Relaxed surfaces of Pt2Sn3 (P63/mmc)

Miller indices refer to the conventional cell with roughly a = 4.3 Å, c = 13.0 Å. A slab's termination, or an adsorbate's site, needn't be the most stable one. Unless it was free, the lattice is the bulk crystal's, which may come from another functional.

A (10-10) slab (12 Pt and 18 Sn atoms), relaxed in RPBE:
30
Lattice="4.4574 0 0 0 13.2814 0 0 0 25.8607" pbc="T T F"
Sn 0 3.32 7.527
Sn 2.229 7.574 8.286
Sn 2.229 12.349 8.286
Pt 2.229 1.899 8.659
Pt 2.229 4.742 8.659
Pt 0 8.557 9.715
Pt 0 11.365 9.715
Sn 0 0.869 9.753
Sn 0 5.772 9.753
Sn 2.229 9.961 10.899
Sn 2.229 3.32 11.098
Pt 0 1.896 12.349
Pt 0 4.745 12.349
Sn 0 7.592 12.257
Sn 0 12.33 12.257
Pt 2.229 8.537 13.511
Pt 2.229 11.385 13.511
Sn 2.229 0.952 13.604
Sn 2.229 5.689 13.604
Sn 0 9.961 14.763
Sn 0 3.32 14.962
Pt 2.229 1.916 16.145
Pt 2.229 4.724 16.145
Sn 2.229 7.509 16.108
Sn 2.229 12.413 16.108
Pt 0 8.539 17.202
Pt 0 11.383 17.202
Sn 0 0.933 17.574
Sn 0 5.708 17.574
Sn 2.229 9.961 18.334

A (10-10) slab with O added as an adsorbate (1 O, 24 Pt and 36 Sn atoms), relaxed in RPBE with the first 30 atoms held:
61
Lattice="8.9149 0 0 0 13.2814 0 0 0 25.8607" pbc="T T F"
Sn 0 3.32 6.277
Sn 4.457 3.32 6.277
Sn 2.229 7.574 7.036
Sn 6.686 7.574 7.036
Sn 2.229 12.349 7.036
Sn 6.686 12.349 7.036
Pt 2.229 1.899 7.409
Pt 6.686 1.899 7.409
Pt 2.229 4.742 7.409
Pt 6.686 4.742 7.409
Sn 0 0.869 8.503
Sn 4.457 0.869 8.503
Sn 0 5.772 8.503
Sn 4.457 5.772 8.503
Pt 0 8.557 8.465
Pt 4.457 8.557 8.465
Pt 0 11.365 8.465
Pt 4.457 11.365 8.465
Sn 2.229 9.961 9.649
Sn 6.686 9.961 9.649
Sn 2.229 3.32 9.848
Sn 6.686 3.32 9.848
Sn 0 7.592 11.007
Sn 4.457 7.592 11.007
Sn 0 12.33 11.007
Sn 4.457 12.33 11.007
Pt 0 1.896 11.099
Pt 4.457 1.896 11.099
Pt 0 4.745 11.099
Pt 4.457 4.745 11.099
Pt 2.225 8.557 12.236
Pt 6.69 8.557 12.236
Sn 2.233 5.705 12.313
Sn 6.682 5.705 12.313
Pt 2.225 11.427 12.318
Pt 6.69 11.427 12.318
Sn 2.227 0.939 12.406
Sn 6.688 0.939 12.406
Sn 0 9.925 13.447
Sn 0 3.33 13.606
Sn 4.457 10.086 13.555
Sn 4.457 3.276 13.705
Pt 2.257 4.756 14.834
Pt 6.658 4.756 14.834
Sn 2.26 7.537 14.824
Sn 6.655 7.537 14.824
Pt 2.231 1.953 14.945
Pt 6.683 1.953 14.945
Sn 2.086 12.482 15.017
Sn 6.829 12.482 15.017
Pt 4.457 8.581 15.94
Pt 0 11.026 15.884
Pt 4.457 11.449 15.972
Pt 0 8.285 16.126
Sn 0 5.596 16.23
Sn 4.457 0.955 16.336
Sn 4.457 5.716 16.307
Sn 0 2.174 16.667
Sn 2.257 9.878 17.115
Sn 6.658 9.878 17.115
O 0 4.059 17.531

A (10-10) slab with O added as an adsorbate (1 O, 24 Pt and 36 Sn atoms), relaxed in RPBE with the first 30 atoms held:
61
Lattice="8.9149 0 0 0 13.2814 0 0 0 25.8607" pbc="T T F"
Sn 0 3.32 6.277
Sn 4.457 3.32 6.277
Sn 2.229 7.574 7.036
Sn 6.686 7.574 7.036
Sn 2.229 12.349 7.036
Sn 6.686 12.349 7.036
Pt 2.229 1.899 7.409
Pt 6.686 1.899 7.409
Pt 2.229 4.742 7.409
Pt 6.686 4.742 7.409
Sn 0 0.869 8.503
Sn 4.457 0.869 8.503
Sn 0 5.772 8.503
Sn 4.457 5.772 8.503
Pt 0 8.557 8.465
Pt 4.457 8.557 8.465
Pt 0 11.365 8.465
Pt 4.457 11.365 8.465
Sn 2.229 9.961 9.649
Sn 6.686 9.961 9.649
Sn 2.229 3.32 9.848
Sn 6.686 3.32 9.848
Sn 0 7.592 11.007
Sn 4.457 7.592 11.007
Sn 0 12.33 11.007
Sn 4.457 12.33 11.007
Pt 0 1.896 11.099
Pt 4.457 1.896 11.099
Pt 0 4.745 11.099
Pt 4.457 4.745 11.099
Sn 2.233 0.968 12.345
Sn 6.682 0.968 12.345
Pt 2.218 8.524 12.275
Pt 6.697 8.524 12.275
Pt 2.228 11.387 12.263
Pt 6.687 11.387 12.263
Sn 2.229 5.683 12.37
Sn 6.686 5.683 12.37
Sn 4.457 9.951 13.517
Sn 0 3.292 13.644
Sn 0 9.934 13.565
Sn 4.457 3.337 13.715
Sn 2.222 12.461 14.832
Sn 6.693 12.461 14.832
Pt 2.228 1.956 14.876
Pt 6.687 1.956 14.876
Pt 2.23 4.761 14.932
Pt 6.684 4.761 14.932
Sn 2.194 7.526 14.893
Sn 6.721 7.526 14.893
Pt 4.457 11.435 15.932
Pt 4.457 8.564 15.961
Pt 0 11.437 15.951
Pt 0 8.652 16.092
Sn 0 0.988 16.316
Sn 4.457 0.98 16.294
Sn 4.457 5.744 16.34
Sn 0 5.105 16.522
Sn 2.28 10.086 17.084
Sn 6.635 10.086 17.084
O 0 6.983 17.283

A (10-10) slab (24 Pt and 36 Sn atoms), relaxed in RPBE with the first 30 atoms held:
60
Lattice="8.9149 0 0 0 13.2814 0 0 0 25.8607" pbc="T T F"
Sn 0 3.32 6.277
Sn 4.457 3.32 6.277
Sn 2.229 7.574 7.036
Sn 6.686 7.574 7.036
Sn 2.229 12.349 7.036
Sn 6.686 12.349 7.036
Pt 2.229 1.899 7.409
Pt 6.686 1.899 7.409
Pt 2.229 4.742 7.409
Pt 6.686 4.742 7.409
Sn 0 0.869 8.503
Sn 4.457 0.869 8.503
Sn 0 5.772 8.503
Sn 4.457 5.772 8.503
Pt 0 8.557 8.465
Pt 4.457 8.557 8.465
Pt 0 11.365 8.465
Pt 4.457 11.365 8.465
Sn 2.229 9.961 9.649
Sn 6.686 9.961 9.649
Sn 2.229 3.32 9.848
Sn 6.686 3.32 9.848
Sn 0 7.592 11.007
Sn 4.457 7.592 11.007
Sn 0 12.33 11.007
Sn 4.457 12.33 11.007
Pt 0 1.896 11.099
Pt 4.457 1.896 11.099
Pt 0 4.745 11.099
Pt 4.457 4.745 11.099
Pt 2.229 8.551 12.248
Pt 6.686 8.551 12.248
Sn 2.241 5.693 12.342
Sn 6.673 5.693 12.342
Pt 2.223 11.422 12.317
Pt 6.692 11.422 12.317
Sn 2.237 0.936 12.387
Sn 6.678 0.936 12.387
Sn 0 9.915 13.466
Sn 4.457 10.052 13.526
Sn 0 3.36 13.56
Sn 4.457 3.323 13.693
Sn 2.206 7.499 14.839
Sn 6.709 7.499 14.839
Pt 2.226 1.957 14.91
Pt 6.689 1.957 14.91
Pt 2.204 4.738 14.879
Pt 6.711 4.738 14.879
Sn 2.082 12.496 15.004
Sn 6.833 12.496 15.004
Pt 4.457 8.552 15.887
Pt 0 11.069 15.894
Pt 4.457 11.44 15.93
Pt 0 8.316 16.123
Sn 4.457 0.946 16.288
Sn 4.457 5.715 16.266
Sn 0 5.596 16.404
Sn 0 2.294 16.495
Sn 2.278 9.889 17.064
Sn 6.637 9.889 17.064

A (10-10) slab with CO added as an adsorbate (1 C, 1 O, 24 Pt and 36 Sn atoms), relaxed in RPBE with the first 30 atoms held:
62
Lattice="8.9149 0 0 0 13.2814 0 0 0 25.8607" pbc="T T F"
Sn 0 3.32 6.277
Sn 4.457 3.32 6.277
Sn 2.229 7.574 7.036
Sn 6.686 7.574 7.036
Sn 2.229 12.349 7.036
Sn 6.686 12.349 7.036
Pt 2.229 1.899 7.409
Pt 6.686 1.899 7.409
Pt 2.229 4.742 7.409
Pt 6.686 4.742 7.409
Sn 0 0.869 8.503
Sn 4.457 0.869 8.503
Sn 0 5.772 8.503
Sn 4.457 5.772 8.503
Pt 0 8.557 8.465
Pt 4.457 8.557 8.465
Pt 0 11.365 8.465
Pt 4.457 11.365 8.465
Sn 2.229 9.961 9.649
Sn 6.686 9.961 9.649
Sn 2.229 3.32 9.848
Sn 6.686 3.32 9.848
Sn 0 7.592 11.007
Sn 4.457 7.592 11.007
Sn 0 12.33 11.007
Sn 4.457 12.33 11.007
Pt 0 1.896 11.099
Pt 4.457 1.896 11.099
Pt 0 4.745 11.099
Pt 4.457 4.745 11.099
Pt 6.686 8.539 12.225
Pt 6.686 11.383 12.225
Sn 6.686 0.967 12.342
Sn 6.686 5.674 12.342
Pt 2.229 8.512 12.273
Pt 2.229 11.411 12.273
Sn 2.229 0.992 12.403
Sn 2.229 5.649 12.403
Sn 0.01 9.961 13.496
Sn 4.448 9.961 13.496
Sn 4.494 3.321 13.7
Sn 8.881 3.32 13.698
Sn 6.686 7.555 14.794
Sn 6.685 12.368 14.794
Pt 6.688 1.902 14.891
Pt 6.689 4.74 14.892
Sn 2.23 7.48 14.872
Sn 2.229 12.444 14.872
Pt 2.228 1.929 15.095
Pt 2.228 4.714 15.095
Pt 4.462 8.55 15.938
Pt 8.912 8.549 15.936
Pt 4.461 11.374 15.938
Pt 8.911 11.374 15.936
Sn 4.566 0.849 16.37
Sn 8.807 0.847 16.375
Sn 4.566 5.793 16.37
Sn 8.808 5.795 16.375
C 2.232 3.321 16.621
Sn 2.228 9.962 17.025
Sn 6.687 9.962 17.073
O 2.235 3.321 17.807

A (10-10) slab with CO added as an adsorbate (1 C, 1 O, 24 Pt and 36 Sn atoms), relaxed in RPBE with the first 30 atoms held:
62
Lattice="8.9149 0 0 0 13.2814 0 0 0 25.8607" pbc="T T F"
Sn 0 3.32 6.277
Sn 4.457 3.32 6.277
Sn 2.229 7.574 7.036
Sn 6.686 7.574 7.036
Sn 2.229 12.349 7.036
Sn 6.686 12.349 7.036
Pt 2.229 1.899 7.409
Pt 6.686 1.899 7.409
Pt 2.229 4.742 7.409
Pt 6.686 4.742 7.409
Sn 0 0.869 8.503
Sn 4.457 0.869 8.503
Sn 0 5.772 8.503
Sn 4.457 5.772 8.503
Pt 0 8.557 8.465
Pt 4.457 8.557 8.465
Pt 0 11.365 8.465
Pt 4.457 11.365 8.465
Sn 2.229 9.961 9.649
Sn 6.686 9.961 9.649
Sn 2.229 3.32 9.848
Sn 6.686 3.32 9.848
Sn 0 7.592 11.007
Sn 4.457 7.592 11.007
Sn 0 12.33 11.007
Sn 4.457 12.33 11.007
Pt 0 1.896 11.099
Pt 4.457 1.896 11.099
Pt 0 4.745 11.099
Pt 4.457 4.745 11.099
Sn 2.229 5.674 12.342
Sn 6.686 5.674 12.342
Pt 2.224 8.54 12.27
Pt 6.691 8.54 12.27
Pt 2.224 11.397 12.283
Pt 6.691 11.397 12.283
Sn 2.229 0.933 12.356
Sn 6.686 0.933 12.356
Sn 4.457 9.974 13.514
Sn 0 10.057 13.65
Sn 0 3.331 13.658
Sn 4.457 3.321 13.696
Sn 2.184 7.47 14.826
Sn 6.73 7.47 14.826
Pt 2.251 1.897 14.874
Pt 6.664 1.896 14.874
Pt 2.208 4.698 14.877
Pt 6.707 4.698 14.877
Sn 2.173 12.376 14.92
Sn 6.741 12.376 14.92
Pt 4.457 8.452 15.869
Pt 4.457 11.329 15.945
Pt 0 8.519 15.996
Sn 4.457 0.874 16.281
Sn 0 1.269 16.305
Sn 0 5.663 16.331
Sn 4.457 5.663 16.266
Pt 0 11.408 16.343
Sn 2.325 9.745 17.149
Sn 6.59 9.745 17.149
C -0.001 11.952 18.168
O -0.001 12.257 19.29
